Relaxed structures from a DFT study of these cases:
- the reaction O-H* + MoO2Cl2 → O-MoO2Cl* + HCl at a full inhibitor layer of (dimethylamino)trimethylsilane (bound by SiMe3(NMe2) + H* → SiC3H9* + C2H7N; 3.4 per nm²), less one molecule per cell, on amorphous TiO2 with 4.1 OH per nm²
- MoO2Cl2 adsorbed on a full inhibitor layer of (dimethylamino)trimethylsilane (bound by SiMe3(NMe2) + H* → SiC3H9* + C2H7N; 3.4 per nm²), less one molecule per cell, on amorphous TiO2 with 4.1 OH per nm²
- the reaction O-[C3H9Si]* + MoO2Cl2 → O-MoOCl2(O[C3H9Si])* at a full inhibitor layer of (dimethylamino)trimethylsilane (bound by SiMe3(NMe2) + H* → SiC3H9* + C2H7N; 3.4 per nm²), less one molecule per cell, on amorphous TiO2 with 4.1 OH per nm²
- MoO2Cl2 adsorbed on a full inhibitor layer of (dimethylamino)trimethylsilane (bound by SiMe3(NMe2) + H* → SiC3H9* + C2H7N; 3.4 per nm²) on amorphous TiO2 with 4.1 OH per nm²
- the reaction O-[C3H9Si]* + MoO2Cl2 → O-MoOCl2(O[C3H9Si])* at a full inhibitor layer of (dimethylamino)trimethylsilane (bound by SiMe3(NMe2) + H* → SiC3H9* + C2H7N; 3.4 per nm²) on amorphous TiO2 with 4.1 OH per nm²

They can include metastable forms and reference structures, such as a clean host or a free molecule. Learned potentials proposed many of the starting structures, and made any amorphous part.

A slab (C15Cl2H46MoO77Si5Ti36), relaxed in r2SCAN+rVV10 with the first 47 atoms held:
182
Lattice="13 0 0 -6.5 11.2583 0 0 0 30" pbc="T T F"
O 7.145 3.862 6
O -3.152 5.491 6.403
O 4.19 3.112 6.476
O 3.922 0.177 6.751
Ti 8.773 4.061 6.781
O -2.293 8.465 6.923
O 9.6 2.466 7.042
Ti 5.65 3.967 7.07
Ti -2.344 6.75 7.475
Ti 3.905 1.723 7.724
O 5.365 5.664 7.66
Ti -2.189 10.043 7.885
O -0.652 6.258 7.987
Ti 9.406 1.253 8.396
O 8.118 4.448 8.43
O 4.618 8.38 8.356
O 4.009 11.092 8.418
O 5.609 2.754 8.466
O 7.615 0.843 8.588
O 2.293 1.978 8.579
O -0.467 9.516 8.633
O -3.709 9.711 8.83
Ti 5.281 6.845 9.042
O 4.681 0.531 9.054
O -3.212 6.684 9.059
O 7.301 7.459 9.077
O 1.489 4.777 9.332
O 6.505 10.214 9.357
Ti 4.756 9.804 9.48
Ti 6.247 1.338 9.596
Ti 8.244 5.801 9.605
Ti 0.101 5.889 9.558
Ti -5.105 9.102 9.731
O 9.809 2.031 9.945
O 3.756 6.204 9.909
Ti 1.299 1.832 10.098
Ti 0.307 9.35 10.187
O 2.165 9.78 10.227
O -0.526 1.768 10.281
O 6.402 5.481 10.282
O 0.693 7.411 10.531
Ti 2.87 4.807 10.566
O -1.097 5.112 10.661
O 4.293 3.589 10.766
O 5.373 8.192 10.752
O -0.17 11.157 10.923
O 1.778 0.325 10.963
O 6.779 2.584 11.075
Ti 10.978 1.405 11.2
O 8.901 5.043 11.151
O 1.814 3.074 11.34
O -1.376 8.969 11.256
O 4.437 10.674 11.289
O -4.343 8.801 11.426
Ti 5.803 4.254 11.451
Ti -2.456 4.945 11.836
Ti 2.688 10.107 11.956
O 8.878 0.707 12.068
O 10.747 3.063 12.1
O 1.923 5.513 12.086
Ti 1.485 7.285 12.306
Ti 5.071 7.486 12.338
Ti -2.777 8.585 12.338
O 4.631 5.589 12.436
O 3.115 8.076 12.366
O 0.936 9.358 12.438
O -2.439 6.757 12.549
Ti 7.57 1.816 12.627
Ti 2.129 0.014 12.705
Ti -0.701 10.478 12.652
O -2.67 10.66 12.728
O 6.806 6.957 12.944
O 11.832 1.168 13.109
Ti 1.786 3.32 13.194
O 6.242 3.914 13.345
O 6.415 0.701 13.502
O -5.667 10.259 13.515
O 2.04 1.572 13.589
O 5.383 8.848 13.57
O 8.498 2.797 13.812
O -2.279 4.722 13.795
Ti -1.544 2.973 13.894
O 0.177 3.638 13.92
O 0.506 6.923 13.909
O -1.245 9.117 13.906
O 3.446 10.424 13.941
Ti 5.375 10.753 13.886
H 0.223 6 14.017
Ti 7.288 8.302 14.01
O -3.821 8.143 14.068
O 3.192 3.947 14.178
Ti 4.718 4.853 14.204
Ti -2.987 6.41 14.428
Ti 7.587 3.973 14.935
O 8.467 5.529 15.006
O 4.424 6.431 15.039
Ti -0.486 8.307 15.297
O 1.276 8.967 15.422
H 4.205 1.552 15.461
O 10.847 2.435 15.497
O -1.668 6.813 15.528
Ti 2.747 9.938 15.588
O 5.761 11.088 15.578
O 6.771 7.978 15.725
H -4.023 10.78 15.712
O 5.78 4.172 15.77
H 1.24 2.307 16.002
H 5.806 1.112 16.073
C 4.845 1.555 16.35
Ti 5.115 7.535 16.325
O 8.143 3.085 16.424
O 8.976 0.238 16.479
O 3.99 8.933 16.452
H 2.725 4.071 16.628
C -4.556 10.53 16.631
Ti 9.524 1.958 16.664
H -4.647 9.447 16.696
Si 0.329 0.172 16.831
O -1.056 9.153 16.79
C 0.689 1.99 16.888
H -0.203 2.607 16.986
Si 5.064 3.27 17.023
H 4.385 0.899 17.091
C 3.45 4.103 17.44
H -3.915 10.86 17.453
H 3.619 5.144 17.717
H 1.334 2.169 17.752
H -2.311 5.224 17.935
O 5.231 6.854 17.997
H -0.295 6.566 18.239
H 1.195 7.519 18.163
O 10.132 2.211 18.336
H 3.005 3.601 18.303
H 9.005 5.107 18.44
Si -0.791 8.991 18.411
H 5.787 9.817 18.37
C 5.988 10.887 18.394
H 6.91 2.499 18.499
C 6.145 3.272 18.541
H 1.063 10.643 18.486
H 11.54 0.149 18.55
H 6.637 4.237 18.673
C 0.221 7.435 18.657
C 10.037 5.026 18.792
H -3.062 8.08 18.8
H 6.022 0.132 18.909
C 0.129 10.489 19.033
H 3.781 9.239 19.122
H -2.989 9.786 19.227
H -0.157 3.476 19.335
C -2.44 8.843 19.274
H -6.369 11.086 19.256
O 3.223 1.159 19.364
H 5.522 3.092 19.421
Si 10.368 3.344 19.523
H -2.792 5.818 19.526
Si 5.144 7.193 19.623
H 7.23 8.583 19.632
H 0.406 7.23 19.715
C 3.828 8.49 19.912
H 7.554 6.896 20.026
H 2.848 8.01 19.972
C -0.869 3.201 20.116
H 0.371 10.39 20.095
H 3.761 5.201 20.198
C 6.848 7.718 20.177
H -2.318 8.573 20.328
H -0.652 2.174 20.424
H 8.152 3.027 20.583
C 4.648 5.687 20.607
H 5.446 4.948 20.68
C 9.19 2.971 20.919
H 3.998 9.01 20.859
Mo 3.062 1.437 21.013
H -0.687 3.852 20.975
O 2.456 2.99 21.176
H 6.851 7.964 21.242
H 9.361 1.967 21.314
H 4.401 6.01 21.623
H 9.316 3.681 21.741
Cl -4.893 11.217 21.881
Cl 5.079 1.313 21.993

A slab (C15Cl2H46MoO77Si5Ti36), relaxed in r2SCAN+rVV10 with the first 47 atoms held:
182
Lattice="13 0 0 -6.5 11.2583 0 0 0 30" pbc="T T F"
O 7.145 3.862 6
O -3.152 5.491 6.403
O 4.19 3.112 6.476
O 3.922 0.177 6.751
Ti 8.773 4.061 6.781
O -2.293 8.465 6.923
O 9.6 2.466 7.042
Ti 5.65 3.967 7.07
Ti -2.344 6.75 7.475
Ti 3.905 1.723 7.724
O 5.365 5.664 7.66
Ti -2.189 10.043 7.885
O -0.652 6.258 7.987
Ti 9.406 1.253 8.396
O 8.118 4.448 8.43
O 4.618 8.38 8.356
O 4.009 11.092 8.418
O 5.609 2.754 8.466
O 7.615 0.843 8.588
O 2.293 1.978 8.579
O -0.467 9.516 8.633
O -3.709 9.711 8.83
Ti 5.281 6.845 9.042
O 4.681 0.531 9.054
O -3.212 6.684 9.059
O 7.301 7.459 9.077
O 1.489 4.777 9.332
O 6.505 10.214 9.357
Ti 4.756 9.804 9.48
Ti 6.247 1.338 9.596
Ti 8.244 5.801 9.605
Ti 0.101 5.889 9.558
Ti -5.105 9.102 9.731
O 9.809 2.031 9.945
O 3.756 6.204 9.909
Ti 1.299 1.832 10.098
Ti 0.307 9.35 10.187
O 2.165 9.78 10.227
O -0.526 1.768 10.281
O 6.402 5.481 10.282
O 0.693 7.411 10.531
Ti 2.87 4.807 10.566
O -1.097 5.112 10.661
O 4.293 3.589 10.766
O 5.373 8.192 10.752
O -0.17 11.157 10.923
O 1.778 0.325 10.963
O 6.781 2.582 11.074
Ti 10.977 1.405 11.199
O 8.897 5.035 11.15
O 1.812 3.076 11.341
O -1.378 8.968 11.254
O 4.433 10.676 11.29
Ti 5.806 4.251 11.447
O -4.341 8.816 11.427
Ti -2.459 4.939 11.83
Ti 2.683 10.12 11.955
O 8.864 0.715 12.063
O 10.75 3.059 12.098
O 1.929 5.516 12.088
Ti 1.49 7.287 12.304
Ti 5.073 7.491 12.343
Ti -2.775 8.589 12.338
O 4.648 5.589 12.438
O 3.116 8.079 12.366
O 0.933 9.36 12.438
O -2.448 6.758 12.536
Ti 7.563 1.828 12.639
Ti -0.701 10.483 12.649
Ti 2.123 0.001 12.701
O -2.669 10.669 12.723
O 6.807 6.97 12.956
O 11.835 1.167 13.112
Ti 1.791 3.313 13.192
O 6.265 3.906 13.338
O 6.406 0.708 13.502
O -5.68 10.25 13.514
O 2.024 1.565 13.58
O 5.37 8.844 13.598
O 8.512 2.776 13.842
O -2.286 4.716 13.785
Ti -1.535 2.973 13.895
O 0.186 3.641 13.929
O 0.513 6.927 13.915
O -1.259 9.116 13.902
O 3.438 10.445 13.934
Ti 5.375 10.754 13.897
H 0.232 6.003 14.024
Ti 7.28 8.303 14.04
O 3.225 3.926 14.148
O -3.827 8.146 14.073
Ti 4.74 4.843 14.202
Ti -2.99 6.409 14.41
Ti 7.616 3.975 14.946
O 8.46 5.547 14.994
O 4.421 6.429 15.024
Ti -0.492 8.296 15.285
O 1.238 9.009 15.412
O 10.877 2.44 15.505
O -1.664 6.789 15.503
H 2.536 0.144 15.565
H 4.741 1.322 15.646
Ti 2.709 9.984 15.572
O 5.779 11.099 15.585
O 5.814 4.167 15.767
O 6.76 7.991 15.763
H -4.321 9.768 16.168
H 0.69 2.559 16.268
Ti 5.069 7.564 16.299
O 3.96 8.974 16.406
C -4.404 10.833 16.385
O 8.945 0.288 16.457
H 6.283 1.125 16.482
O 8.2 3.141 16.46
H 2.792 3.483 16.506
C 5.26 1.49 16.594
Ti 9.556 1.98 16.679
Si 0.381 0.157 16.813
O -1.109 9.043 16.816
Si 5.19 3.282 17.078
C 0.436 1.979 17.156
H 4.769 0.868 17.346
C 3.436 3.859 17.298
H 3.37 4.948 17.309
H -3.781 11.032 17.263
H -0.508 2.353 17.548
H 1.214 2.154 17.904
H -3.541 7.431 17.859
H -0.722 6.13 18.027
O 5.011 6.865 17.967
H 3.048 3.491 18.248
H 6.27 9.444 18.2
H 0.709 7.13 18.297
C 6.274 10.528 18.33
O 10.172 2.148 18.357
Si -1.361 8.506 18.355
H 7.15 3.148 18.584
C 6.171 3.62 18.625
C -0.327 6.965 18.612
C -3.167 8.118 18.624
H -3.784 9.018 18.591
H 5.263 10.856 18.581
H 6.31 4.692 18.775
H 2.511 8.449 18.931
H -6.074 10.756 19.179
H 3.836 9.536 19.325
H -1.352 10.786 19.291
H 0.257 10.084 19.39
O 3.147 1.256 19.481
H 5.633 3.219 19.489
H -2.448 5.01 19.511
Si 4.517 7.135 19.532
C -0.807 9.864 19.513
H 8.829 4.64 19.565
H -3.319 7.642 19.598
C 3.359 8.598 19.604
H 2.639 5.503 19.664
H -0.301 6.662 19.662
Si 10.193 2.606 19.946
C 9.792 4.424 20.033
H -0.342 2.842 20.07
H 4.154 4.746 20.17
C 3.574 5.669 20.202
H 6.64 8.248 20.193
H 7.925 1.739 20.44
H 12.154 1.223 20.564
C -1.1 2.284 20.623
H 6.687 6.522 20.555
C 6.048 7.409 20.564
H 2.96 8.703 20.617
H -0.978 9.6 20.561
H 9.154 0.513 20.759
C 8.925 1.578 20.85
H 9.751 4.775 21.068
Mo 3.123 1.085 21.153
H 3.321 5.868 21.248
H 5.783 7.617 21.604
O 2.087 2.263 21.737
H -1.031 2.585 21.672
Cl -4.188 10.316 21.684
H 8.895 1.826 21.914
Cl 5.175 1.46 21.988

A slab (C15Cl2H46MoO77Si5Ti36), relaxed in r2SCAN+rVV10 with the first 47 atoms held:
182
Lattice="13 0 0 -6.5 11.2583 0 0 0 30" pbc="T T F"
O 7.145 3.862 6
O -3.152 5.491 6.403
O 4.19 3.112 6.476
O 3.922 0.177 6.751
Ti 8.773 4.061 6.781
O -2.293 8.465 6.923
O 9.6 2.466 7.042
Ti 5.65 3.967 7.07
Ti -2.344 6.75 7.475
Ti 3.905 1.723 7.724
O 5.365 5.664 7.66
Ti -2.189 10.043 7.885
O -0.652 6.258 7.987
Ti 9.406 1.253 8.396
O 8.118 4.448 8.43
O 4.618 8.38 8.356
O 4.009 11.092 8.418
O 5.609 2.754 8.466
O 7.615 0.843 8.588
O 2.293 1.978 8.579
O -0.467 9.516 8.633
O -3.709 9.711 8.83
Ti 5.281 6.845 9.042
O 4.681 0.531 9.054
O -3.212 6.684 9.059
O 7.301 7.459 9.077
O 1.489 4.777 9.332
O 6.505 10.214 9.357
Ti 4.756 9.804 9.48
Ti 6.247 1.338 9.596
Ti 8.244 5.801 9.605
Ti 0.101 5.889 9.558
Ti -5.105 9.102 9.731
O 9.809 2.031 9.945
O 3.756 6.204 9.909
Ti 1.299 1.832 10.098
Ti 0.307 9.35 10.187
O 2.165 9.78 10.227
O -0.526 1.768 10.281
O 6.402 5.481 10.282
O 0.693 7.411 10.531
Ti 2.87 4.807 10.566
O -1.097 5.112 10.661
O 4.293 3.589 10.766
O 5.373 8.192 10.752
O -0.17 11.157 10.923
O 1.778 0.325 10.963
O 6.78 2.584 11.074
O 8.896 5.033 11.149
Ti 10.978 1.405 11.199
O 1.81 3.079 11.337
O -1.375 8.969 11.259
O 4.435 10.674 11.29
Ti 5.805 4.252 11.448
O -4.34 8.809 11.424
Ti -2.46 4.937 11.828
Ti 2.686 10.117 11.954
O 8.868 0.713 12.061
O 10.752 3.059 12.096
O 1.928 5.514 12.091
Ti 1.491 7.289 12.304
Ti 5.077 7.491 12.345
Ti -2.78 8.589 12.338
O 4.648 5.592 12.44
O 3.118 8.08 12.368
O 0.936 9.357 12.44
O -2.449 6.757 12.534
Ti 7.563 1.821 12.634
Ti 2.124 0.008 12.703
Ti -0.702 10.476 12.654
O -2.67 10.668 12.722
O 6.809 6.972 12.957
O 11.835 1.167 13.113
Ti 1.789 3.326 13.189
O 6.26 3.908 13.338
O 6.409 0.703 13.503
O -5.675 10.253 13.514
O 2.025 1.575 13.571
O 5.374 8.847 13.6
O 8.51 2.779 13.829
O -2.29 4.714 13.783
Ti -1.535 2.973 13.895
O 0.183 3.644 13.931
O 0.515 6.926 13.915
O -1.254 9.122 13.914
O 3.441 10.45 13.935
Ti 5.378 10.756 13.9
H 0.234 6.003 14.022
Ti 7.282 8.305 14.043
O -3.824 8.15 14.072
O 3.218 3.935 14.151
Ti 4.738 4.844 14.205
Ti -2.99 6.407 14.406
Ti 7.613 3.974 14.935
O 8.46 5.548 14.988
O 4.423 6.433 15.023
Ti -0.485 8.289 15.29
O 1.24 9.007 15.416
O 10.876 2.443 15.506
O -1.659 6.779 15.495
H 2.541 0.274 15.571
Ti 2.709 9.989 15.572
O 5.789 11.107 15.585
H 4.807 1.278 15.714
O 5.813 4.162 15.764
O 6.767 7.992 15.765
H -4.271 9.854 16.068
H 0.632 2.584 16.326
Ti 5.07 7.57 16.296
O 8.193 3.138 16.448
O 3.967 8.984 16.396
C -4.382 10.9 16.354
O 8.951 0.29 16.462
H 2.81 3.392 16.51
H 6.339 1.125 16.576
C 5.312 1.485 16.662
Ti 9.555 1.986 16.682
Si 0.392 0.162 16.813
O -1.106 9.005 16.834
Si 5.209 3.289 17.093
C 0.4 1.976 17.202
H -3.761 11.055 17.243
C 3.438 3.818 17.29
H 3.332 4.905 17.262
H 4.815 0.886 17.428
H -0.549 2.317 17.611
H -3.574 7.271 17.713
H 1.18 2.152 17.947
H -0.742 6.092 18.029
O 4.988 6.872 17.964
H 6.389 9.39 18.151
H 3.059 3.47 18.252
Si -1.474 8.439 18.339
H -3.923 8.885 18.335
C 6.326 10.468 18.307
O 10.155 2.167 18.364
H 0.625 7.117 18.484
C -3.285 8.009 18.467
H 7.176 3.247 18.591
C 6.182 3.686 18.63
H 5.297 10.729 18.561
C -0.434 6.92 18.673
H 6.285 4.765 18.763
H 2.445 8.445 18.872
H -6.039 10.715 19.163
H 3.764 9.542 19.256
H -1.614 10.699 19.304
H -3.506 7.58 19.45
O 3.021 1.273 19.528
H 5.661 3.281 19.503
Si 4.455 7.15 19.515
C 3.288 8.607 19.549
C -1.044 9.798 19.549
H 0.015 10.062 19.497
H 2.589 5.501 19.613
H -2.471 4.92 19.705
H -0.524 6.59 19.712
H 8.802 4.572 19.79
Si 10.147 2.497 19.984
H -0.386 2.668 20.172
C 9.776 4.31 20.209
H 4.097 4.764 20.169
C 3.508 5.682 20.174
H 6.531 8.308 20.238
H 7.852 1.647 20.359
H 9.046 0.368 20.591
H 12.065 1.032 20.55
H 6.621 6.576 20.569
C 5.958 7.445 20.582
H 2.882 8.731 20.557
H -1.272 9.507 20.578
C -1.168 2.092 20.672
C 8.839 1.426 20.772
Mo 3.061 1.024 21.19
H 3.225 5.891 21.21
H 9.773 4.586 21.267
H 5.665 7.626 21.62
H -1.117 2.325 21.739
Cl -4.228 10.229 21.662
H 8.791 1.579 21.853
O 2.04 2.164 21.867
Cl 5.138 1.388 21.969

A slab (C15H46O75Si5Ti36), relaxed in r2SCAN+rVV10 with the first 47 atoms held:
177
Lattice="13 0 0 -6.5 11.2583 0 0 0 30" pbc="T T F"
O 7.145 3.862 6
O -3.152 5.491 6.403
O 4.19 3.112 6.476
O 3.922 0.177 6.751
Ti 8.773 4.061 6.781
O -2.293 8.465 6.923
O 9.6 2.466 7.042
Ti 5.65 3.967 7.07
Ti -2.344 6.75 7.475
Ti 3.905 1.723 7.724
O 5.365 5.664 7.66
Ti -2.189 10.043 7.885
O -0.652 6.258 7.987
Ti 9.406 1.253 8.396
O 8.118 4.448 8.43
O 4.618 8.38 8.356
O 4.009 11.092 8.418
O 5.609 2.754 8.466
O 7.615 0.843 8.588
O 2.293 1.978 8.579
O -0.467 9.516 8.633
O -3.709 9.711 8.83
Ti 5.281 6.845 9.042
O 4.681 0.531 9.054
O -3.212 6.684 9.059
O 7.301 7.459 9.077
O 1.489 4.777 9.332
O 6.505 10.214 9.357
Ti 4.756 9.804 9.48
Ti 6.247 1.338 9.596
Ti 8.244 5.801 9.605
Ti 0.101 5.889 9.558
Ti -5.105 9.102 9.731
O 9.809 2.031 9.945
O 3.756 6.204 9.909
Ti 1.299 1.832 10.098
Ti 0.307 9.35 10.187
O 2.165 9.78 10.227
O -0.526 1.768 10.281
O 6.402 5.481 10.282
O 0.693 7.411 10.531
Ti 2.87 4.807 10.566
O -1.097 5.112 10.661
O 4.293 3.589 10.766
O 5.373 8.192 10.752
O -0.17 11.157 10.923
O 1.778 0.325 10.963
O 6.779 2.585 11.072
Ti 10.978 1.404 11.2
O 8.901 5.042 11.151
O 1.813 3.074 11.341
O -1.377 8.969 11.254
O 4.437 10.674 11.287
Ti 5.802 4.254 11.45
O -4.343 8.81 11.43
Ti -2.456 4.945 11.835
Ti 2.689 10.105 11.956
O 8.88 0.706 12.067
O 10.752 3.063 12.097
O 1.923 5.514 12.086
Ti 1.486 7.285 12.306
Ti 5.072 7.485 12.338
Ti -2.773 8.587 12.338
O 4.63 5.586 12.435
O 3.116 8.076 12.366
O 0.936 9.359 12.437
O -2.441 6.758 12.547
Ti 7.572 1.815 12.622
Ti 2.13 0.007 12.703
Ti -0.698 10.482 12.654
O -2.666 10.664 12.726
O 6.807 6.957 12.94
O 11.831 1.165 13.113
Ti 1.783 3.312 13.195
O 6.236 3.911 13.344
O 6.417 0.704 13.505
O -5.663 10.259 13.53
O 2.04 1.565 13.588
O 5.386 8.849 13.568
O 8.503 2.811 13.79
O -2.275 4.723 13.792
Ti -1.546 2.973 13.893
O 0.176 3.631 13.924
O 0.514 6.926 13.914
O -1.245 9.119 13.906
O 3.448 10.426 13.945
Ti 5.378 10.753 13.894
H 0.226 6.005 14.023
Ti 7.29 8.3 14.009
O -3.82 8.143 14.071
O 3.186 3.941 14.182
Ti 4.711 4.847 14.203
Ti -2.987 6.411 14.428
Ti 7.582 3.971 14.921
O 8.47 5.523 15.006
O 4.416 6.428 15.031
Ti -0.479 8.311 15.296
O 1.279 8.983 15.419
H 4.178 1.532 15.522
O 10.842 2.443 15.497
O -1.665 6.816 15.523
Ti 2.757 9.943 15.596
O 5.755 11.085 15.589
O 6.77 7.966 15.72
O 5.771 4.166 15.768
H -4.052 10.704 15.817
H 1.319 2.249 16.016
H 5.775 1.082 16.138
Ti 5.114 7.523 16.318
C 4.824 1.551 16.406
O 8.122 3.059 16.399
O 9.012 0.237 16.508
O 3.992 8.922 16.452
H 2.726 4.08 16.647
Ti 9.525 1.97 16.673
C -4.611 10.486 16.73
O -1.042 9.151 16.794
H -4.733 9.406 16.808
Si 0.292 0.174 16.865
C 0.709 1.981 16.879
H -0.167 2.627 16.906
Si 5.069 3.281 17.038
H 4.357 0.921 17.167
C 3.45 4.103 17.461
H -3.977 10.807 17.562
H -2.51 5.34 17.694
H 1.305 2.176 17.774
H 3.611 5.139 17.758
O 5.231 6.83 17.983
H 1.139 7.362 18.079
H -0.405 6.505 18.204
O 10.118 2.308 18.335
H 3.006 3.582 18.314
H 8.83 5.15 18.258
Si -0.741 8.957 18.408
H 5.628 9.909 18.409
C 5.897 10.963 18.422
H 6.942 2.545 18.496
H 1.241 10.46 18.487
H 11.483 0.285 18.56
C 6.149 3.288 18.554
C 9.875 5.152 18.58
C 0.179 7.337 18.606
H 6.606 4.267 18.708
H -3.089 8.273 18.796
H 6.261 0.069 18.884
C 0.292 10.381 19.021
H -0.216 3.852 19.071
H 3.716 9.195 19.101
H -2.981 5.996 19.26
C -2.369 8.907 19.317
H 6.54 11.135 19.29
H 5.53 3.065 19.428
Si 10.342 3.552 19.412
H 7.223 8.621 19.448
H -2.806 9.905 19.4
Si 5.166 7.207 19.603
H 0.389 7.116 19.656
C -0.86 3.578 19.909
H 2.836 7.919 19.936
C 3.794 8.444 19.886
H 7.578 6.992 20.014
C 6.862 7.816 20.089
H 0.513 10.271 20.086
H 3.898 5.162 20.248
H -0.539 2.6 20.275
H -2.245 8.518 20.332
H 8.21 3.195 20.618
C 4.759 5.708 20.637
H -0.694 4.306 20.707
H 5.594 5.014 20.727
H 3.932 8.966 20.837
C 9.266 3.226 20.897
H 6.878 8.175 21.121
H 9.518 2.27 21.361
H 4.502 6.05 21.644
H 9.392 4.007 21.651

A slab (C15Cl2H46MoO77Si5Ti36), relaxed in r2SCAN+rVV10 with the first 47 atoms held:
182
Lattice="13 0 0 -6.5 11.2583 0 0 0 30" pbc="T T F"
O 7.145 3.862 6
O -3.152 5.491 6.403
O 4.19 3.112 6.476
O 3.922 0.177 6.751
Ti 8.773 4.061 6.781
O -2.293 8.465 6.923
O 9.6 2.466 7.042
Ti 5.65 3.967 7.07
Ti -2.344 6.75 7.475
Ti 3.905 1.723 7.724
O 5.365 5.664 7.66
Ti -2.189 10.043 7.885
O -0.652 6.258 7.987
Ti 9.406 1.253 8.396
O 8.118 4.448 8.43
O 4.618 8.38 8.356
O 4.009 11.092 8.418
O 5.609 2.754 8.466
O 7.615 0.843 8.588
O 2.293 1.978 8.579
O -0.467 9.516 8.633
O -3.709 9.711 8.83
Ti 5.281 6.845 9.042
O 4.681 0.531 9.054
O -3.212 6.684 9.059
O 7.301 7.459 9.077
O 1.489 4.777 9.332
O 6.505 10.214 9.357
Ti 4.756 9.804 9.48
Ti 6.247 1.338 9.596
Ti 8.244 5.801 9.605
Ti 0.101 5.889 9.558
Ti -5.105 9.102 9.731
O 9.809 2.031 9.945
O 3.756 6.204 9.909
Ti 1.299 1.832 10.098
Ti 0.307 9.35 10.187
O 2.165 9.78 10.227
O -0.526 1.768 10.281
O 6.402 5.481 10.282
O 0.693 7.411 10.531
Ti 2.87 4.807 10.566
O -1.097 5.112 10.661
O 4.293 3.589 10.766
O 5.373 8.192 10.752
O -0.17 11.157 10.923
O 1.778 0.325 10.963
O 6.79 2.582 11.064
Ti 10.977 1.413 11.205
O 8.903 5.043 11.152
O 1.806 3.085 11.33
O -1.37 8.969 11.259
O 4.439 10.674 11.3
Ti 5.811 4.244 11.44
O -4.34 8.8 11.428
Ti -2.454 4.944 11.837
Ti 2.682 10.116 11.955
O 8.868 0.713 12.062
O 10.753 3.069 12.102
O 1.923 5.503 12.102
Ti 1.483 7.288 12.313
Ti 5.072 7.474 12.335
Ti -2.77 8.59 12.337
O 4.657 5.571 12.444
O 3.113 8.067 12.361
O 0.937 9.357 12.442
O -2.431 6.76 12.549
Ti 7.571 1.832 12.634
Ti 2.132 0.026 12.699
Ti -0.697 10.481 12.655
O -2.667 10.669 12.717
O 6.827 6.98 12.906
O 11.801 1.172 13.123
Ti 1.778 3.363 13.184
O 6.277 3.881 13.324
O 6.414 0.713 13.494
O 2.035 1.605 13.54
O -5.7 10.269 13.464
O 5.363 8.825 13.592
O 8.538 2.774 13.831
O -2.286 4.721 13.798
Ti -1.552 2.972 13.918
O 0.175 3.633 13.94
O 0.53 6.963 13.938
O -1.25 9.133 13.92
O 3.418 10.413 13.94
Ti 5.349 10.743 13.871
Ti 7.312 8.331 13.959
H 0.234 6.047 14.061
O -3.807 8.157 14.065
O 3.208 3.949 14.174
Ti 4.758 4.802 14.202
Ti -2.979 6.413 14.424
Ti 7.641 3.959 14.944
O 8.46 5.546 14.984
O 4.504 6.416 15.005
Ti -0.521 8.338 15.342
H 2.377 0.335 15.404
O 10.884 2.461 15.545
O -1.657 6.805 15.518
O 1.213 9.047 15.478
H 4.89 1.161 15.603
Ti 2.723 9.965 15.6
O 5.736 11.075 15.562
O 5.819 4.087 15.746
O 6.82 8.046 15.698
H -4.237 9.913 15.995
Ti 5.158 7.583 16.224
C -4.425 10.96 16.238
H 6.477 1.012 16.365
H 0.562 2.554 16.417
O 3.958 8.908 16.426
O 8.991 0.28 16.469
C 5.45 1.344 16.524
H 2.873 3.066 16.532
O 8.207 3.127 16.46
Ti 9.571 1.979 16.732
Si 0.347 0.103 16.796
O -1.186 9.117 16.831
Si 5.297 3.119 17.041
H -3.759 11.216 17.063
H 5.014 0.698 17.291
C 0.334 1.902 17.263
C 3.502 3.508 17.304
H 3.315 4.581 17.328
H 2.621 6.677 17.361
H 1.089 5.813 17.47
H -0.604 2.227 17.707
O 5.287 6.735 17.856
H 1.197 7.527 17.916
H 1.125 2.034 18.006
C 1.713 6.567 17.957
H 6.593 9.267 18.079
C 6.34 10.317 18.242
H 3.199 3.101 18.273
O 10.111 2.112 18.431
H 5.27 10.395 18.445
H 6.817 4.46 18.47
Si -1.318 9.107 18.481
C 6.257 3.529 18.586
H -2.495 6.973 18.615
H -0.77 6.658 18.717
H -3.74 9.628 18.729
H 6.996 2.76 18.812
H 1.143 9.497 18.841
H 0.225 10.99 18.756
C -1.556 7.34 19.038
H -2.776 11.104 18.959
C -2.807 10.026 19.13
C 0.204 9.967 19.142
H -6.121 10.63 19.14
H 5.587 3.612 19.446
Cl 7.693 6.977 19.41
H 1.332 3.748 19.486
Si 2.108 6.084 19.729
Mo 5.365 6.713 19.712
O 3.766 5.779 19.762
H -2.329 4.687 19.954
Si 10.159 2.273 20.086
H -1.65 7.279 20.126
H -0.356 2.096 20.178
H 8.944 4.43 20.173
C 1.233 4.531 20.238
O 4.927 8.241 20.204
H -2.832 9.872 20.214
H 0.194 10.025 20.232
H 0.166 4.732 20.366
H 8.901 0.19 20.521
C 9.932 4.076 20.477
H 11.872 0.559 20.588
H 7.81 1.579 20.574
C 11.801 1.643 20.701
H 2.332 8.357 20.719
C 8.81 1.232 20.838
C 1.8 7.436 20.962
H 0.734 7.667 21.012
H 1.616 4.15 21.188
H 10.034 4.266 21.548
Cl 5.969 5.597 21.664
H 11.91 1.872 21.765
H 8.888 1.255 21.929
H 2.123 7.112 21.955
